Crystal record: BaAl2Hf2O8 (P-3)

BaAl2Hf2O8 was derived from BaAl2Ti2O8 (P-3; itself a constructed crystal) by replacing Ti by Hf.

Method
The geometry is from r2SCAN (VASP, 520 eV cutoff) under symmetry constraints. Single-point runs followed with G0W0@PBEsol (VASP). Values from PBEsol (VASP) and the machine-learned potential SevenNet-l3i5 follow a separate relaxation.

Computing times, on virtual CPUs of a shared Intel Xeon server
Method | k-points | One run
r2SCAN (VASP) | 5×5×3 | 4.2 min on 1 CPU
PBEsol (VASP) | 5×5×3 | 2.7 min on 1 CPU
LAK (VASP) | 5×5×3 | 5.1 min on 2 CPUs
HSE06 (VASP) | 3×3×2 | 6.2 min on 8 CPUs
HSEsol (VASP) | 3×3×2 | 5.9 min on 8 CPUs
G0W0@PBEsol (VASP) | 3×3×2 | 17 min on 16 CPUs
evGW0@PBEsol (VASP) | 3×3×2 | 20 min on 16 CPUs
G0W0+BSE (VASP) | 4×4×3 | 15 min on 16 CPUs
SevenNet-l3i5 | n/a | under 1 s on 1 CPU
One run is the wall time to compute the 13-atom cell from scratch, at fixed geometry with those k-points, plus any analysis of its bands, orbitals and charges, which differs between methods. Semilocal runs correct the energies, forces and stresses of HSE06 (VASP) and HSEsol (VASP) for a coarse k-mesh, and a single run's time leaves them out. The time of a method with +BSE in its name includes its semilocal bands and screening, but not the run whose gap it borrows.

The G0W0@PBEsol gap is rough, as its basis and k-mesh aren't fully converged.

Structure
Trigonal, P-3 (No. 147), with a = 5.671 Å, c = 8.182 Å
O 2d (1/3, 2/3, 0.479), 6g (0.0152, 0.4057, 0.197)
Al 2d (1/3, 2/3, 0.268)
Hf 2d (2/3, 1/3, 0.289)
Ba 1a (0, 0, 0)

Ba has 6 O at 2.77 Å; Hf has 4 O at 1.90 to 1.96 Å; Al has 4 O at 1.73 to 1.76 Å.

Stability
At 0 K, PBEsol finds no imaginary vibration at the zone centre.

Properties
Property | r2SCAN | G0W0@PBEsol | PBEsol | SevenNet-l3i5
Band gap (eV) | 4.69 | 6.06 | 4.16 | n/a
Formation energy (eV/atom) | −3.449 | n/a | −3.202 | −3.174
Volume per atom (Å³) | 17.53 | n/a | 17.38 | 18.14
Mean static permittivity | n/a | n/a | 7.1 | n/a
Bulk modulus (GPa) | 73 | n/a | 73 | 63
Harmonic-mean electron mass (m_e) | 0.506 | n/a | 0.500 | n/a

In r2SCAN the gap is indirect; the valence edge is mainly O p; the conduction edge is mainly O s and Hf s. The self-consistent evGW0@PBEsol in the program VASP gives a band gap of 6.33 eV. TASK in the program GPAW has no result, as it didn't converge within the allowed steps. Excitons were added by the Bethe-Salpeter equation (G0W0+BSE, in VASP), on PBEsol bands moved rigidly to the gap of G0W0@PBEsol. The equation's k-mesh and limited bands can put its refractive index 5% off, or 10% near the absorption edge. Too narrow a borrowed gap puts the excitons too low by as much, and an index too high. In G0W0+BSE, the mean refractive index at 589 nm is 1.76.